Relaxed point defects in Zr3Hf2Ge5 (R-3m)

Each is one defect in a periodic cell, named by the atoms that it adds and removes. Nearby atoms may have rearranged, and its site needn't be the most stable one. Unless it was free, the lattice is the bulk crystal's, which may come from another functional.

One Hf vacancy (Ge35Hf13Zr21), relaxed in r2SCAN:
69
Lattice="-7.7107 -6.6777 0 1.9277 -10.0165 0 0 -2.2259 15.7167" pbc="T T T"
Zr -3.865 -13.364 0.026
Zr -5.788 -10.027 0.016
Zr -1.915 -10.017 0.014
Zr 1.924 -10.005 0.024
Zr -3.862 -6.667 0.016
Zr 0.012 -6.681 0.025
Zr -1.928 -3.338 0.01
Ge -1.93 -12.241 1.59
Ge -3.855 -8.904 1.583
Ge -1.928 -5.567 1.59
Ge 0.003 -2.225 1.59
Ge -5.784 -12.316 1.659
Ge 0.062 -8.868 1.657
Ge -5.845 -5.528 1.657
Hf -3.858 -11.129 3.136
Hf 0.002 -11.129 3.136
Hf -5.781 -7.787 3.134
Hf -1.926 -7.793 3.136
Hf -0.002 -4.454 3.137
Hf -3.857 -4.45 3.136
Ge -5.782 -16.62 4.614
Ge -3.917 -13.391 4.617
Ge 0.062 -6.714 4.616
Ge -5.785 -10.017 4.683
Ge -1.925 -10.018 4.683
Ge -3.855 -6.675 4.683
Ge -1.928 -3.339 4.69
Zr -3.867 -15.578 6.247
Zr -5.779 -12.253 6.248
Zr 0.01 -8.895 6.246
Zr -1.94 -12.242 6.259
Zr -3.855 -8.905 6.262
Zr -1.92 -5.575 6.257
Zr 0.005 -2.215 6.257
Ge -5.783 -14.469 7.845
Ge -0.012 -11.136 7.839
Ge -1.926 -7.79 7.85
Ge -3.843 -4.459 7.837
Ge 0.001 -4.436 7.838
Ge -3.855 -11.131 7.852
Ge -5.786 -7.79 7.85
Zr -5.786 -16.695 9.434
Zr -3.853 -13.359 9.434
Zr -5.781 -10.014 9.441
Zr -1.928 -10.013 9.441
Zr -3.856 -6.681 9.437
Zr 0.001 -6.674 9.432
Zr -1.929 -3.339 9.449
Ge -3.858 -15.588 11.031
Ge -5.779 -12.246 11.026
Ge -1.928 -12.242 11.031
Ge -3.856 -8.903 11.033
Ge 0.003 -8.897 11.031
Ge -1.927 -5.566 11.029
Ge -0.004 -2.222 11.036
Hf -5.78 -14.467 12.59
Hf -1.928 -14.472 12.584
Hf -3.855 -11.129 12.577
Hf -0.003 -11.125 12.59
Hf -5.784 -7.793 12.592
Hf -1.926 -7.788 12.588
Hf -0.001 -4.453 12.583
Ge -5.783 -16.694 14.141
Ge 0 -13.354 14.135
Ge -3.844 -13.349 14.147
Ge -5.784 -10.031 14.148
Ge -1.939 -10.01 14.149
Ge -3.857 -6.678 14.137
Ge 0.003 -6.678 14.137

One Zr vacancy (Ge35Hf14Zr20), relaxed in r2SCAN:
69
Lattice="-7.7107 -6.6777 0 1.9277 -10.0165 0 0 -2.2259 15.7167" pbc="T T T"
Zr -3.862 -13.364 0
Zr -5.786 -10.006 -0.001
Zr -1.917 -10.018 0
Zr -3.866 -6.677 0
Zr 0.003 -6.688 0.001
Zr -1.921 -3.33 0
Ge 0.069 -8.943 1.526
Ge -5.851 -5.605 1.527
Ge 0 -2.145 1.525
Ge -5.785 -12.244 1.584
Ge -1.925 -12.243 1.584
Ge -3.856 -8.902 1.584
Ge -1.928 -5.565 1.587
Hf -5.779 -14.478 3.117
Hf -3.855 -11.131 3.126
Hf 0.009 -11.121 3.116
Hf -5.793 -7.788 3.117
Hf -1.918 -7.801 3.116
Hf -3.87 -4.454 3.118
Hf 0.004 -4.439 3.116
Ge -5.783 -16.694 4.678
Ge -3.854 -13.357 4.68
Ge -5.786 -10.017 4.678
Ge -1.927 -10.014 4.678
Ge -3.842 -6.684 4.665
Ge 0 -6.661 4.666
Ge -1.94 -3.347 4.667
Zr -3.852 -15.585 6.264
Zr -5.781 -12.241 6.27
Zr -1.927 -12.238 6.269
Zr -3.857 -8.906 6.265
Zr 0.001 -8.9 6.261
Zr -1.929 -5.565 6.279
Zr -0.003 -2.227 6.263
Ge -5.779 -14.472 7.854
Ge -3.856 -11.129 7.861
Ge 0.003 -11.122 7.858
Ge -5.786 -7.798 7.858
Ge -1.927 -7.791 7.856
Ge -3.855 -4.452 7.858
Ge -0.004 -4.448 7.863
Zr -3.854 -13.355 9.438
Zr -3.856 -6.682 9.448
Zr -0.002 -6.679 9.447
Zr -5.78 -16.693 9.454
Zr -5.784 -10.02 9.455
Zr -1.926 -10.014 9.451
Zr -1.931 -3.335 9.453
Ge -3.856 -8.906 11.039
Ge 0.003 -8.903 11.039
Ge -1.929 -5.563 11.036
Ge 0 -2.226 11.039
Ge -3.843 -15.573 11.05
Ge -5.783 -12.259 11.051
Ge -1.941 -12.236 11.052
Hf -5.787 -14.482 12.6
Hf -1.914 -14.467 12.599
Hf -3.865 -11.119 12.601
Hf 0.01 -11.132 12.6
Hf -5.792 -7.799 12.6
Hf -1.928 -7.789 12.591
Hf -0.004 -4.442 12.6
Ge -3.855 -13.356 14.13
Ge -1.927 -10.018 14.133
Ge -3.858 -6.677 14.133
Ge 0.002 -6.676 14.132
Ge -5.783 -16.775 14.192
Ge 0.068 -13.315 14.19
Ge -5.852 -9.977 14.191

One Ge vacancy (Ge34Hf14Zr21), relaxed in r2SCAN:
69
Lattice="-7.7107 -6.6777 0 1.9277 -10.0165 0 0 -2.2259 15.7167" pbc="T T T"
Zr -5.78 -16.686 0.006
Zr -3.86 -13.351 0
Zr -1.928 -10.017 0
Zr -3.86 -6.673 0.007
Zr 0.005 -6.682 0
Ge -5.785 -12.243 1.591
Ge -1.928 -12.244 1.589
Ge -3.856 -8.904 1.586
Ge 0 -8.905 1.591
Ge -5.783 -5.561 1.59
Ge -1.925 -5.567 1.589
Ge 0 -2.222 1.589
Hf -5.785 -14.468 3.147
Hf -3.855 -11.127 3.129
Hf -0.004 -11.138 3.128
Hf -5.779 -7.792 3.128
Hf -1.932 -7.795 3.129
Hf -3.844 -4.452 3.13
Hf -0.005 -4.441 3.131
Ge -5.785 -16.685 4.697
Ge -3.862 -13.362 4.696
Ge -5.783 -10.025 4.696
Ge -1.919 -10.014 4.697
Ge -3.864 -6.672 4.699
Ge 0.007 -6.68 4.697
Ge -1.928 -3.338 4.689
Zr -3.819 -15.608 6.241
Zr -5.778 -12.198 6.241
Zr -0.043 -8.923 6.241
Zr -1.946 -12.263 6.278
Zr -3.856 -8.904 6.269
Zr -1.902 -5.568 6.276
Zr -0.009 -2.202 6.277
Ge -1.942 -14.469 7.859
Ge -3.864 -11.143 7.859
Ge 0.008 -11.116 7.857
Ge -5.789 -7.778 7.858
Ge -1.913 -7.79 7.858
Ge 0.006 -4.465 7.859
Zr -5.774 -10.04 9.44
Zr -1.909 -9.996 9.439
Zr -3.881 -6.674 9.441
Zr -1.927 -3.338 9.447
Zr -5.788 -16.739 9.476
Zr -3.813 -13.336 9.476
Zr -0.036 -6.651 9.476
Ge -3.863 -15.579 11.02
Ge -5.781 -12.251 11.019
Ge -1.937 -12.245 11.02
Ge -3.855 -8.904 11.027
Ge 0.007 -8.897 11.021
Ge -1.919 -5.57 11.018
Ge 0 -2.217 11.021
Hf -5.781 -14.469 12.569
Hf -1.923 -14.464 12.588
Hf -3.851 -11.121 12.589
Hf -0.001 -11.132 12.588
Hf -5.778 -7.801 12.586
Hf -1.939 -7.791 12.586
Hf -0.004 -4.45 12.589
Ge -5.781 -16.694 14.125
Ge -3.855 -13.354 14.126
Ge 0.001 -13.355 14.13
Ge -5.783 -10.02 14.128
Ge -1.927 -10.015 14.128
Ge -3.858 -6.675 14.127
Ge 0 -6.681 14.126
Zr -5.786 -12.251 15.711
Zr -1.923 -5.569 15.71
